Relaxed structures from a DFT study of H at the Σ3 (112)[1-10] symmetric tilt grain boundary in bcc Mo

They can include metastable forms and reference structures, such as a clean host or a free molecule. Learned potentials proposed many of the starting structures, and made any amorphous part.

A periodic cell (1 H and 120 Mo atoms), relaxed in r2SCAN with the first 18 atoms held:
121
Lattice="8.9117 0 0 4.4559 8.186 0 0 0 25.8702" pbc="T T T"
Mo 2.228 0.467 0
Mo 6.684 0.467 0
Mo 2.228 3.196 0
Mo 6.684 3.196 0
Mo 6.684 5.924 0
Mo 11.14 5.924 0
Mo 4.456 2.271 1.358
Mo 8.912 2.271 1.358
Mo 4.456 5 1.358
Mo 8.912 5 1.358
Mo 4.456 7.728 1.358
Mo 8.912 7.728 1.358
Mo 4.456 2.271 24.513
Mo 8.912 2.271 24.513
Mo 4.456 5 24.513
Mo 8.912 5 24.513
Mo 4.456 7.728 24.513
Mo 8.912 7.728 24.513
Mo 2.227 1.372 2.61
Mo 6.683 1.372 2.61
Mo 6.683 4.1 2.61
Mo 11.138 4.1 2.61
Mo 6.683 6.829 2.61
Mo 11.139 6.829 2.61
Mo 4.453 0.447 3.895
Mo 8.909 0.448 3.895
Mo 4.453 3.176 3.895
Mo 8.909 3.176 3.895
Mo 4.453 5.904 3.895
Mo 8.909 5.905 3.895
Mo 2.224 2.27 5.175
Mo 6.68 2.27 5.175
Mo 6.68 4.999 5.175
Mo 11.136 4.999 5.175
Mo 6.68 7.728 5.175
Mo 11.136 7.728 5.175
Mo 4.453 1.365 6.465
Mo 8.909 1.365 6.464
Mo 4.452 4.093 6.464
Mo 8.908 4.095 6.463
Mo 4.453 6.822 6.463
Mo 8.909 6.823 6.464
Mo 2.226 0.459 7.754
Mo 6.681 0.459 7.754
Mo 2.224 3.187 7.753
Mo 6.682 3.187 7.754
Mo 6.681 5.915 7.754
Mo 11.136 5.915 7.753
Mo 4.452 2.281 9.035
Mo 8.908 2.285 9.028
Mo 4.452 5.006 9.029
Mo 8.908 5.013 9.035
Mo 4.452 7.738 9.029
Mo 8.908 7.74 9.036
Mo 2.225 1.361 10.318
Mo 6.677 1.36 10.32
Mo 6.679 4.085 10.321
Mo 11.134 4.085 10.322
Mo 6.677 6.817 10.32
Mo 11.133 6.816 10.317
Mo 8.909 0.503 11.544
Mo 4.447 0.456 11.58
Mo 4.45 3.179 11.578
Mo 8.905 3.199 11.573
Mo 4.453 5.889 11.551
Mo 8.904 5.917 11.578
Mo 2.215 2.258 12.938
Mo 6.678 2.261 12.938
Mo 6.679 4.981 12.938
Mo 11.123 4.969 12.938
H 4.241 7.325 12.935
Mo 6.678 7.715 12.938
Mo 11.123 7.702 12.939
Mo 4.446 0.448 14.292
Mo 8.908 0.496 14.329
Mo 4.449 3.172 14.294
Mo 8.904 3.192 14.299
Mo 4.452 5.882 14.32
Mo 8.903 5.909 14.294
Mo 2.224 1.358 15.556
Mo 6.676 1.356 15.554
Mo 2.221 4.081 15.552
Mo 6.678 4.081 15.552
Mo 6.676 6.813 15.553
Mo 11.132 6.812 15.556
Mo 4.452 2.276 16.837
Mo 8.907 2.281 16.845
Mo 4.45 5.001 16.844
Mo 8.907 5.008 16.838
Mo 4.452 7.733 16.844
Mo 8.907 7.735 16.837
Mo 2.225 0.454 18.118
Mo 6.68 0.454 18.118
Mo 2.223 3.182 18.119
Mo 6.681 3.182 18.118
Mo 6.68 5.91 18.118
Mo 11.135 5.91 18.119
Mo 4.452 1.361 19.407
Mo 8.908 1.361 19.408
Mo 4.452 4.09 19.408
Mo 8.908 4.092 19.408
Mo 4.452 6.819 19.409
Mo 8.908 6.819 19.408
Mo 2.224 2.269 20.697
Mo 6.68 2.269 20.697
Mo 6.68 4.998 20.697
Mo 11.136 4.998 20.697
Mo 6.68 7.726 20.698
Mo 11.136 7.726 20.698
Mo 4.453 0.445 21.976
Mo 8.909 0.446 21.976
Mo 4.453 3.174 21.976
Mo 8.909 3.174 21.976
Mo 4.453 5.903 21.976
Mo 8.909 5.903 21.976
Mo 2.227 1.37 23.261
Mo 6.683 1.37 23.261
Mo 6.683 4.099 23.261
Mo 11.139 4.099 23.261
Mo 6.683 6.828 23.261
Mo 11.139 6.828 23.261

A periodic cell (1 H and 120 Mo atoms), relaxed in r2SCAN with the first 18 atoms held:
121
Lattice="8.9117 0 0 4.4559 8.186 0 0 0 25.8702" pbc="T T T"
Mo 2.228 0.467 0
Mo 6.684 0.467 0
Mo 2.228 3.196 0
Mo 6.684 3.196 0
Mo 6.684 5.924 0
Mo 11.14 5.924 0
Mo 4.456 2.271 1.358
Mo 8.912 2.271 1.358
Mo 4.456 5 1.358
Mo 8.912 5 1.358
Mo 4.456 7.728 1.358
Mo 8.912 7.728 1.358
Mo 4.456 2.271 24.513
Mo 8.912 2.271 24.513
Mo 4.456 5 24.513
Mo 8.912 5 24.513
Mo 4.456 7.728 24.513
Mo 8.912 7.728 24.513
Mo 2.227 1.372 2.609
Mo 6.682 1.372 2.609
Mo 6.682 4.1 2.609
Mo 11.138 4.1 2.61
Mo 6.683 6.829 2.61
Mo 11.138 6.829 2.61
Mo 4.453 0.446 3.894
Mo 8.908 0.447 3.894
Mo 4.453 3.175 3.894
Mo 8.908 3.175 3.894
Mo 4.453 5.904 3.894
Mo 8.909 5.904 3.894
Mo 2.223 2.269 5.174
Mo 6.679 2.269 5.173
Mo 6.679 4.998 5.174
Mo 11.135 4.998 5.174
Mo 6.679 7.726 5.173
Mo 11.135 7.727 5.173
Mo 4.451 1.363 6.463
Mo 8.908 1.365 6.462
Mo 4.451 4.092 6.463
Mo 8.907 4.092 6.462
Mo 4.452 6.82 6.461
Mo 8.907 6.821 6.463
Mo 6.679 0.457 7.75
Mo 2.223 0.455 7.752
Mo 2.225 3.185 7.754
Mo 6.679 3.186 7.752
Mo 6.681 5.913 7.751
Mo 11.134 5.913 7.751
Mo 4.451 2.281 9.031
Mo 8.908 2.283 9.027
Mo 4.451 5.009 9.033
Mo 8.906 5.008 9.031
Mo 4.449 7.735 9.021
Mo 8.907 7.736 9.035
Mo 2.226 1.358 10.307
Mo 6.672 1.36 10.313
Mo 2.224 4.087 10.315
Mo 6.679 4.088 10.319
Mo 6.676 6.815 10.322
Mo 11.13 6.812 10.316
Mo 8.867 0.446 11.526
Mo 4.452 0.462 11.574
Mo 4.453 3.192 11.574
Mo 8.903 3.204 11.569
Mo 4.449 5.917 11.575
Mo 8.913 5.912 11.572
H 1.072 0.864 12.937
Mo 2.26 2.316 12.938
Mo 6.684 2.256 12.938
Mo 6.682 4.972 12.938
Mo 11.137 5.004 12.938
Mo 6.732 7.644 12.939
Mo 11.124 7.728 12.938
Mo 8.866 0.439 14.345
Mo 4.45 0.455 14.298
Mo 4.452 3.185 14.298
Mo 8.902 3.197 14.303
Mo 4.449 5.91 14.297
Mo 8.912 5.906 14.3
Mo 2.225 1.355 15.566
Mo 6.671 1.357 15.56
Mo 2.223 4.083 15.558
Mo 6.678 4.085 15.554
Mo 6.675 6.811 15.551
Mo 11.129 6.808 15.557
Mo 4.451 2.277 16.842
Mo 8.907 2.278 16.845
Mo 4.45 5.005 16.84
Mo 8.906 5.004 16.842
Mo 8.906 7.732 16.838
Mo 4.447 7.731 16.852
Mo 2.222 0.45 18.12
Mo 6.677 0.453 18.122
Mo 2.224 3.181 18.117
Mo 6.678 3.181 18.12
Mo 6.68 5.908 18.121
Mo 11.133 5.909 18.121
Mo 4.45 1.36 19.409
Mo 8.907 1.362 19.41
Mo 4.451 4.089 19.409
Mo 8.906 4.089 19.41
Mo 4.452 6.817 19.411
Mo 8.907 6.818 19.408
Mo 2.224 2.268 20.698
Mo 6.679 2.268 20.699
Mo 6.68 4.997 20.698
Mo 11.135 4.997 20.698
Mo 6.679 7.725 20.699
Mo 11.135 7.726 20.699
Mo 4.452 0.444 21.977
Mo 8.908 0.445 21.977
Mo 4.453 3.173 21.977
Mo 8.908 3.174 21.977
Mo 4.453 5.902 21.977
Mo 8.909 5.902 21.977
Mo 2.227 1.37 23.262
Mo 6.683 1.37 23.262
Mo 6.683 4.098 23.262
Mo 11.139 4.098 23.262
Mo 6.683 6.827 23.262
Mo 11.138 6.827 23.262

A periodic cell (1 H and 120 Mo atoms), relaxed in r2SCAN with the first 18 atoms held:
121
Lattice="8.9117 0 0 4.4559 8.186 0 0 0 25.8702" pbc="T T T"
Mo 2.228 0.467 0
Mo 6.684 0.467 0
Mo 2.228 3.196 0
Mo 6.684 3.196 0
Mo 6.684 5.924 0
Mo 11.14 5.924 0
Mo 4.456 2.271 1.358
Mo 8.912 2.271 1.358
Mo 4.456 5 1.358
Mo 8.912 5 1.358
Mo 4.456 7.728 1.358
Mo 8.912 7.728 1.358
Mo 4.456 2.271 24.513
Mo 8.912 2.271 24.513
Mo 4.456 5 24.513
Mo 8.912 5 24.513
Mo 4.456 7.728 24.513
Mo 8.912 7.728 24.513
Mo 2.227 1.371 2.61
Mo 6.683 1.371 2.609
Mo 6.683 4.099 2.609
Mo 11.139 4.099 2.609
Mo 6.683 6.828 2.61
Mo 11.139 6.828 2.61
Mo 4.454 0.444 3.894
Mo 8.91 0.444 3.894
Mo 4.453 3.174 3.894
Mo 8.91 3.174 3.894
Mo 4.454 5.902 3.894
Mo 8.909 5.902 3.894
Mo 2.225 2.266 5.174
Mo 6.681 2.266 5.173
Mo 6.68 4.995 5.173
Mo 11.136 4.996 5.174
Mo 6.681 7.725 5.173
Mo 11.136 7.725 5.173
Mo 4.453 1.36 6.463
Mo 8.91 1.359 6.463
Mo 4.454 4.087 6.463
Mo 8.909 4.087 6.463
Mo 4.453 6.816 6.463
Mo 8.909 6.816 6.463
Mo 6.682 5.911 7.749
Mo 11.137 5.908 7.749
Mo 6.681 0.45 7.753
Mo 2.226 0.454 7.751
Mo 2.226 3.181 7.751
Mo 6.683 3.18 7.752
Mo 4.454 2.274 9.031
Mo 8.909 2.273 9.032
Mo 4.453 5.001 9.03
Mo 8.909 5.003 9.031
Mo 4.452 7.731 9.033
Mo 8.909 7.733 9.033
Mo 2.222 1.351 10.319
Mo 6.681 1.35 10.314
Mo 2.224 4.077 10.316
Mo 6.681 4.083 10.306
Mo 6.678 6.809 10.315
Mo 11.136 6.803 10.318
Mo 4.444 0.443 11.563
Mo 8.904 0.447 11.575
Mo 4.454 3.18 11.574
Mo 8.905 3.185 11.574
Mo 4.457 5.897 11.566
Mo 8.9 5.907 11.57
Mo 2.219 2.255 12.932
Mo 6.692 2.324 12.89
Mo 6.675 5.005 12.931
Mo 11.134 4.962 12.929
Mo 11.158 7.632 12.887
Mo 6.663 7.728 12.93
H 6.142 0.88 13.901
Mo 4.388 0.437 14.301
Mo 8.914 0.464 14.298
Mo 4.439 3.202 14.303
Mo 8.904 3.189 14.3
Mo 4.447 5.919 14.294
Mo 8.902 5.913 14.29
Mo 6.675 4.093 15.55
Mo 11.132 4.087 15.548
Mo 2.209 1.361 15.557
Mo 6.691 1.382 15.606
Mo 6.667 6.815 15.553
Mo 11.13 6.807 15.555
Mo 4.446 2.282 16.839
Mo 8.91 2.286 16.846
Mo 4.449 5.012 16.84
Mo 8.901 5.012 16.838
Mo 4.448 7.738 16.839
Mo 8.903 7.739 16.839
Mo 2.222 0.456 18.119
Mo 6.678 0.453 18.129
Mo 2.221 3.187 18.118
Mo 6.678 3.189 18.122
Mo 6.677 5.914 18.117
Mo 11.133 5.913 18.119
Mo 4.45 1.365 19.409
Mo 8.906 1.365 19.41
Mo 4.45 4.092 19.407
Mo 8.906 4.094 19.409
Mo 4.45 6.82 19.409
Mo 8.905 6.82 19.409
Mo 2.223 2.271 20.699
Mo 6.678 2.271 20.7
Mo 6.678 5 20.699
Mo 11.134 5 20.698
Mo 6.679 7.728 20.697
Mo 11.134 7.727 20.699
Mo 4.452 0.446 21.977
Mo 8.908 0.446 21.977
Mo 4.451 3.175 21.976
Mo 8.908 3.175 21.976
Mo 4.452 5.903 21.976
Mo 8.908 5.904 21.976
Mo 2.227 1.371 23.262
Mo 6.682 1.371 23.262
Mo 6.682 4.1 23.261
Mo 11.138 4.099 23.261
Mo 6.682 6.828 23.262
Mo 11.138 6.828 23.261

A periodic cell (1 H and 120 Mo atoms), relaxed in r2SCAN with the first 18 atoms held:
121
Lattice="8.9117 0 0 4.4559 8.186 0 0 0 25.8702" pbc="T T T"
Mo 2.228 0.467 0
Mo 6.684 0.467 0
Mo 2.228 3.196 0
Mo 6.684 3.196 0
Mo 6.684 5.924 0
Mo 11.14 5.924 0
Mo 4.456 2.271 1.358
Mo 8.912 2.271 1.358
Mo 4.456 5 1.358
Mo 8.912 5 1.358
Mo 4.456 7.728 1.358
Mo 8.912 7.728 1.358
Mo 4.456 2.271 24.513
Mo 8.912 2.271 24.513
Mo 4.456 5 24.513
Mo 8.912 5 24.513
Mo 4.456 7.728 24.513
Mo 8.912 7.728 24.513
Mo 2.227 1.371 2.609
Mo 6.683 1.372 2.61
Mo 6.683 4.1 2.609
Mo 11.139 4.1 2.61
Mo 6.683 6.829 2.61
Mo 11.139 6.829 2.61
Mo 4.454 0.446 3.895
Mo 8.91 0.447 3.894
Mo 4.454 3.175 3.895
Mo 8.91 3.175 3.894
Mo 4.454 5.904 3.894
Mo 8.91 5.903 3.895
Mo 2.225 2.269 5.173
Mo 6.681 2.269 5.174
Mo 6.681 4.998 5.174
Mo 11.137 4.998 5.173
Mo 6.681 7.727 5.173
Mo 11.137 7.726 5.174
Mo 4.454 1.363 6.463
Mo 8.91 1.363 6.463
Mo 4.454 4.091 6.463
Mo 8.91 4.091 6.464
Mo 4.454 6.82 6.463
Mo 8.91 6.82 6.463
Mo 2.227 0.456 7.752
Mo 6.682 0.457 7.752
Mo 2.228 3.187 7.75
Mo 6.682 3.185 7.752
Mo 6.683 5.912 7.751
Mo 11.139 5.914 7.753
Mo 4.455 2.281 9.034
Mo 8.908 2.277 9.032
Mo 4.454 5.01 9.033
Mo 8.909 5.005 9.032
Mo 4.454 7.737 9.029
Mo 8.91 7.736 9.031
Mo 2.226 1.361 10.308
Mo 6.68 1.357 10.318
Mo 2.223 4.082 10.316
Mo 6.679 4.083 10.321
Mo 6.685 6.812 10.312
Mo 11.134 6.813 10.318
Mo 4.458 0.463 11.573
Mo 8.907 0.454 11.565
Mo 4.445 3.19 11.576
Mo 8.906 3.179 11.572
Mo 4.449 5.914 11.563
Mo 8.908 5.905 11.571
Mo 2.214 2.261 12.93
Mo 6.677 2.257 12.931
Mo 6.681 4.965 12.925
Mo 11.115 4.984 12.93
Mo 6.718 7.726 12.858
Mo 11.13 7.718 12.935
H 5.575 7.288 14.207
Mo 4.448 0.453 14.299
Mo 8.859 0.523 14.296
Mo 4.439 3.169 14.288
Mo 8.896 3.203 14.298
Mo 4.398 5.848 14.287
Mo 8.902 5.922 14.294
Mo 2.221 1.367 15.554
Mo 6.664 1.363 15.558
Mo 6.669 4.085 15.551
Mo 11.12 4.081 15.551
Mo 6.702 6.803 15.589
Mo 11.129 6.815 15.55
Mo 4.443 2.279 16.841
Mo 8.9 2.284 16.842
Mo 4.444 5.004 16.837
Mo 8.904 5.01 16.842
Mo 4.438 7.736 16.846
Mo 8.909 7.738 16.847
Mo 2.218 0.456 18.12
Mo 6.675 0.456 18.119
Mo 2.218 3.181 18.116
Mo 6.675 3.184 18.119
Mo 6.675 5.909 18.128
Mo 11.131 5.909 18.118
Mo 4.448 1.363 19.409
Mo 8.904 1.362 19.407
Mo 4.447 4.09 19.409
Mo 8.904 4.09 19.41
Mo 4.448 6.818 19.409
Mo 8.905 6.82 19.411
Mo 2.221 2.269 20.699
Mo 6.677 2.269 20.698
Mo 6.677 4.997 20.7
Mo 11.133 4.997 20.697
Mo 6.676 7.727 20.699
Mo 11.134 7.726 20.699
Mo 4.451 0.445 21.977
Mo 8.906 0.446 21.976
Mo 4.451 3.174 21.977
Mo 8.907 3.174 21.976
Mo 4.451 5.903 21.976
Mo 8.907 5.903 21.977
Mo 2.226 1.371 23.262
Mo 6.682 1.37 23.262
Mo 6.682 4.099 23.261
Mo 11.137 4.099 23.261
Mo 6.682 6.828 23.262
Mo 11.138 6.827 23.262

A periodic cell (1 H and 120 Mo atoms), relaxed in r2SCAN with the first 18 atoms held:
121
Lattice="8.9117 0 0 4.4559 8.186 0 0 0 25.8702" pbc="T T T"
Mo 2.228 0.467 0
Mo 6.684 0.467 0
Mo 2.228 3.196 0
Mo 6.684 3.196 0
Mo 6.684 5.924 0
Mo 11.14 5.924 0
Mo 4.456 2.271 1.358
Mo 8.912 2.271 1.358
Mo 4.456 5 1.358
Mo 8.912 5 1.358
Mo 4.456 7.728 1.358
Mo 8.912 7.728 1.358
Mo 4.456 2.271 24.513
Mo 8.912 2.271 24.513
Mo 4.456 5 24.513
Mo 8.912 5 24.513
Mo 4.456 7.728 24.513
Mo 8.912 7.728 24.513
Mo 2.227 1.37 2.609
Mo 6.683 1.37 2.609
Mo 6.683 4.098 2.609
Mo 11.139 4.098 2.609
Mo 6.683 6.827 2.609
Mo 11.138 6.827 2.609
Mo 4.453 0.443 3.894
Mo 8.909 0.443 3.894
Mo 4.453 3.172 3.894
Mo 8.909 3.172 3.894
Mo 4.453 5.9 3.894
Mo 8.909 5.9 3.894
Mo 2.224 2.265 5.173
Mo 6.68 2.264 5.172
Mo 6.68 4.994 5.173
Mo 11.135 4.994 5.174
Mo 6.679 7.722 5.173
Mo 11.136 7.723 5.172
Mo 4.451 1.357 6.463
Mo 8.909 1.357 6.463
Mo 4.453 4.084 6.463
Mo 8.907 4.084 6.463
Mo 4.453 6.813 6.462
Mo 8.907 6.814 6.462
Mo 6.681 3.178 7.749
Mo 11.136 5.904 7.747
Mo 2.225 0.45 7.751
Mo 6.68 0.448 7.751
Mo 2.224 3.178 7.752
Mo 6.68 5.907 7.751
Mo 4.45 2.269 9.033
Mo 8.908 2.27 9.032
Mo 4.451 4.996 9.03
Mo 8.907 4.998 9.032
Mo 4.451 7.727 9.03
Mo 8.906 7.728 9.03
Mo 2.221 1.346 10.318
Mo 6.678 1.352 10.309
Mo 2.221 4.073 10.318
Mo 6.678 4.072 10.313
Mo 6.676 6.803 10.314
Mo 11.133 6.801 10.308
Mo 4.449 0.438 11.57
Mo 8.904 0.444 11.572
Mo 4.451 3.171 11.577
Mo 8.9 3.176 11.578
Mo 4.454 5.891 11.565
Mo 8.899 5.899 11.57
Mo 11.165 7.689 12.846
Mo 2.213 2.254 12.93
Mo 6.677 2.279 12.923
Mo 6.67 4.986 12.93
Mo 11.133 4.977 12.926
Mo 6.661 7.718 12.929
Mo 4.384 0.486 14.278
Mo 8.912 0.47 14.295
Mo 4.442 3.197 14.296
Mo 8.903 3.199 14.292
Mo 4.446 5.924 14.286
Mo 8.894 5.91 14.281
H 6.141 0.008 14.503
Mo 6.676 4.107 15.549
Mo 11.129 4.086 15.549
Mo 6.671 6.821 15.548
Mo 2.206 1.367 15.556
Mo 6.694 1.42 15.589
Mo 11.145 6.783 15.576
Mo 4.447 2.289 16.837
Mo 8.909 2.293 16.844
Mo 4.45 5.015 16.839
Mo 8.902 5.018 16.837
Mo 4.449 7.744 16.84
Mo 8.896 7.744 16.847
Mo 2.221 0.461 18.119
Mo 6.677 0.46 18.121
Mo 2.222 3.19 18.119
Mo 6.678 3.195 18.123
Mo 6.677 5.92 18.117
Mo 11.133 5.914 18.127
Mo 4.451 1.37 19.409
Mo 8.906 1.368 19.409
Mo 4.451 4.095 19.408
Mo 8.905 4.098 19.41
Mo 4.45 6.824 19.408
Mo 8.906 6.824 19.409
Mo 2.223 2.274 20.698
Mo 6.679 2.273 20.698
Mo 6.679 5.004 20.699
Mo 11.134 5.003 20.7
Mo 6.679 7.731 20.698
Mo 11.134 7.731 20.699
Mo 4.452 0.449 21.976
Mo 8.908 0.448 21.977
Mo 4.452 3.177 21.977
Mo 8.908 3.177 21.977
Mo 4.452 5.906 21.976
Mo 8.908 5.906 21.976
Mo 2.227 1.372 23.262
Mo 6.682 1.372 23.262
Mo 6.683 4.101 23.261
Mo 11.138 4.101 23.261
Mo 6.682 6.83 23.262
Mo 11.138 6.83 23.262

A periodic cell (1 H and 120 Mo atoms), relaxed in r2SCAN with the first 18 atoms held:
121
Lattice="8.9117 0 0 4.4559 8.186 0 0 0 25.8702" pbc="T T T"
Mo 2.228 0.467 0
Mo 6.684 0.467 0
Mo 2.228 3.196 0
Mo 6.684 3.196 0
Mo 6.684 5.924 0
Mo 11.14 5.924 0
Mo 4.456 2.271 1.358
Mo 8.912 2.271 1.358
Mo 4.456 5 1.358
Mo 8.912 5 1.358
Mo 4.456 7.728 1.358
Mo 8.912 7.728 1.358
Mo 4.456 2.271 24.513
Mo 8.912 2.271 24.513
Mo 4.456 5 24.513
Mo 8.912 5 24.513
Mo 4.456 7.728 24.513
Mo 8.912 7.728 24.513
Mo 2.226 1.371 2.609
Mo 6.683 1.372 2.611
Mo 6.683 4.1 2.61
Mo 11.138 4.1 2.61
Mo 6.682 6.829 2.607
Mo 11.138 6.829 2.61
Mo 4.454 0.445 3.895
Mo 8.909 0.445 3.894
Mo 4.453 3.176 3.895
Mo 8.91 3.177 3.894
Mo 4.453 5.905 3.894
Mo 8.91 5.903 3.895
Mo 2.224 2.267 5.172
Mo 6.679 2.27 5.175
Mo 6.68 4.997 5.175
Mo 11.137 5.001 5.171
Mo 6.68 7.721 5.167
Mo 11.136 7.728 5.176
Mo 4.454 1.365 6.464
Mo 8.899 1.364 6.456
Mo 4.456 4.098 6.462
Mo 8.905 4.094 6.467
Mo 4.448 6.82 6.465
Mo 8.913 6.816 6.463
Mo 2.245 0.402 7.721
Mo 2.245 3.24 7.728
Mo 6.676 0.456 7.758
Mo 6.668 3.189 7.757
Mo 6.679 5.904 7.759
Mo 11.137 5.928 7.76
H 1.664 1.817 8.736
Mo 4.46 2.283 9.046
Mo 4.452 5.014 9.046
Mo 8.906 5.015 9.042
Mo 4.444 7.73 9.049
Mo 8.908 7.739 9.046
Mo 8.837 2.301 9.058
Mo 6.667 1.358 10.337
Mo 6.667 4.09 10.335
Mo 11.132 4.1 10.341
Mo 6.677 6.813 10.331
Mo 11.132 6.817 10.332
Mo 2.245 1.343 10.405
Mo 4.458 0.453 11.598
Mo 8.898 0.458 11.589
Mo 4.449 3.196 11.59
Mo 8.9 3.19 11.591
Mo 4.448 5.919 11.589
Mo 8.899 5.917 11.587
Mo 6.674 2.26 12.948
Mo 6.673 4.989 12.948
Mo 11.129 4.986 12.948
Mo 11.129 7.715 12.948
Mo 2.219 2.258 12.962
Mo 6.673 7.714 12.953
Mo 4.447 0.449 14.306
Mo 8.904 0.448 14.299
Mo 4.448 3.178 14.303
Mo 8.901 3.18 14.303
Mo 4.446 5.907 14.3
Mo 8.902 5.907 14.3
Mo 2.22 1.353 15.56
Mo 6.677 1.351 15.556
Mo 6.676 4.082 15.556
Mo 11.131 4.082 15.559
Mo 6.676 6.81 15.556
Mo 11.132 6.809 15.556
Mo 4.451 2.277 16.842
Mo 8.905 2.276 16.84
Mo 4.45 5.005 16.84
Mo 8.906 5.005 16.84
Mo 4.45 7.733 16.84
Mo 8.906 7.733 16.841
Mo 2.223 0.453 18.12
Mo 6.679 0.453 18.119
Mo 2.223 3.183 18.12
Mo 6.679 3.182 18.119
Mo 6.679 5.91 18.119
Mo 11.135 5.911 18.12
Mo 4.452 1.361 19.408
Mo 8.907 1.361 19.408
Mo 4.451 4.089 19.409
Mo 8.908 4.089 19.408
Mo 4.451 6.818 19.408
Mo 8.908 6.818 19.408
Mo 2.224 2.269 20.698
Mo 6.68 2.269 20.698
Mo 6.68 4.997 20.698
Mo 11.136 4.997 20.698
Mo 6.68 7.726 20.698
Mo 11.136 7.726 20.698
Mo 4.453 0.445 21.976
Mo 8.909 0.445 21.976
Mo 4.453 3.174 21.977
Mo 8.909 3.174 21.977
Mo 4.453 5.902 21.976
Mo 8.909 5.902 21.976
Mo 2.227 1.37 23.262
Mo 6.683 1.37 23.262
Mo 6.683 4.099 23.262
Mo 11.139 4.099 23.261
Mo 6.683 6.827 23.261
Mo 11.139 6.827 23.261

A periodic cell (1 H and 119 Mo atoms), relaxed in r2SCAN with the first 18 atoms held:
120
Lattice="8.9117 0 0 4.4559 8.186 0 0 0 25.8702" pbc="T T T"
Mo 2.228 0.467 0
Mo 6.684 0.467 0
Mo 2.228 3.196 0
Mo 6.684 3.196 0
Mo 6.684 5.924 0
Mo 11.14 5.924 0
Mo 4.456 2.271 1.358
Mo 8.912 2.271 1.358
Mo 4.456 5 1.358
Mo 8.912 5 1.358
Mo 4.456 7.728 1.358
Mo 8.912 7.728 1.358
Mo 4.456 2.271 24.513
Mo 8.912 2.271 24.513
Mo 4.456 5 24.513
Mo 8.912 5 24.513
Mo 4.456 7.728 24.513
Mo 8.912 7.728 24.513
Mo 2.227 1.372 2.617
Mo 6.685 1.373 2.618
Mo 6.684 4.101 2.616
Mo 11.138 4.101 2.616
Mo 6.684 6.83 2.615
Mo 11.139 6.83 2.615
Mo 4.455 0.449 3.905
Mo 8.91 0.445 3.909
Mo 4.455 3.175 3.906
Mo 8.91 3.179 3.905
Mo 4.454 5.904 3.905
Mo 8.91 5.904 3.907
Mo 2.224 2.272 5.187
Mo 6.682 2.272 5.189
Mo 6.677 5.004 5.189
Mo 11.143 5.004 5.187
Mo 6.683 7.731 5.191
Mo 11.136 7.731 5.19
Mo 4.454 1.364 6.489
Mo 8.91 1.368 6.473
Mo 4.455 4.093 6.487
Mo 8.909 4.087 6.49
Mo 4.454 6.832 6.493
Mo 8.911 6.822 6.476
Mo 2.229 0.465 7.778
Mo 6.681 0.464 7.777
Mo 2.22 3.191 7.767
Mo 6.688 3.189 7.771
Mo 6.684 5.918 7.768
Mo 11.136 5.916 7.764
Mo 4.453 5.008 9.049
Mo 4.456 2.279 9.06
Mo 8.91 2.255 9.086
Mo 8.907 5.019 9.055
Mo 4.45 7.745 9.061
Mo 8.907 7.729 9.055
Mo 6.692 1.35 10.344
Mo 2.209 1.352 10.348
Mo 2.224 4.082 10.326
Mo 6.679 4.086 10.327
Mo 6.648 6.827 10.341
Mo 11.158 6.815 10.329
Mo 4.442 0.452 11.56
Mo 4.451 3.227 11.587
Mo 8.915 3.179 11.581
Mo 8.902 5.893 11.588
Mo 4.451 5.956 11.568
H 7.88 0.871 12.297
Mo 2.238 2.271 12.908
Mo 6.665 2.274 12.914
Mo 6.668 5.001 12.937
Mo 11.134 4.997 12.935
Mo 6.668 7.723 12.933
Mo 11.115 7.702 12.928
Mo 8.911 0.46 14.145
Mo 4.441 0.452 14.272
Mo 4.448 3.175 14.29
Mo 8.909 3.202 14.281
Mo 4.441 5.915 14.277
Mo 8.897 5.929 14.289
Mo 2.208 1.362 15.528
Mo 6.685 1.358 15.533
Mo 6.671 4.09 15.537
Mo 11.131 4.092 15.538
Mo 6.665 6.825 15.519
Mo 11.133 6.822 15.522
Mo 4.447 2.278 16.814
Mo 8.903 2.276 16.792
Mo 4.447 5.012 16.823
Mo 8.902 5.018 16.822
Mo 4.449 7.743 16.785
Mo 8.903 7.744 16.816
Mo 2.218 0.462 18.092
Mo 6.679 0.46 18.095
Mo 2.218 3.189 18.101
Mo 6.679 3.189 18.099
Mo 6.673 5.921 18.097
Mo 11.136 5.921 18.098
Mo 4.449 1.367 19.391
Mo 8.905 1.362 19.387
Mo 4.45 4.093 19.39
Mo 8.905 4.092 19.386
Mo 4.45 6.827 19.392
Mo 8.905 6.826 19.393
Mo 2.221 2.272 20.683
Mo 6.679 2.272 20.683
Mo 6.679 5.002 20.684
Mo 11.134 5.003 20.685
Mo 6.678 7.729 20.684
Mo 11.135 7.729 20.683
Mo 4.451 0.448 21.967
Mo 8.908 0.45 21.965
Mo 4.452 3.177 21.967
Mo 8.908 3.176 21.965
Mo 4.451 5.904 21.964
Mo 8.907 5.904 21.966
Mo 2.226 1.372 23.254
Mo 6.683 1.372 23.254
Mo 6.682 4.1 23.255
Mo 11.138 4.1 23.254
Mo 6.682 6.83 23.254
Mo 11.138 6.83 23.254
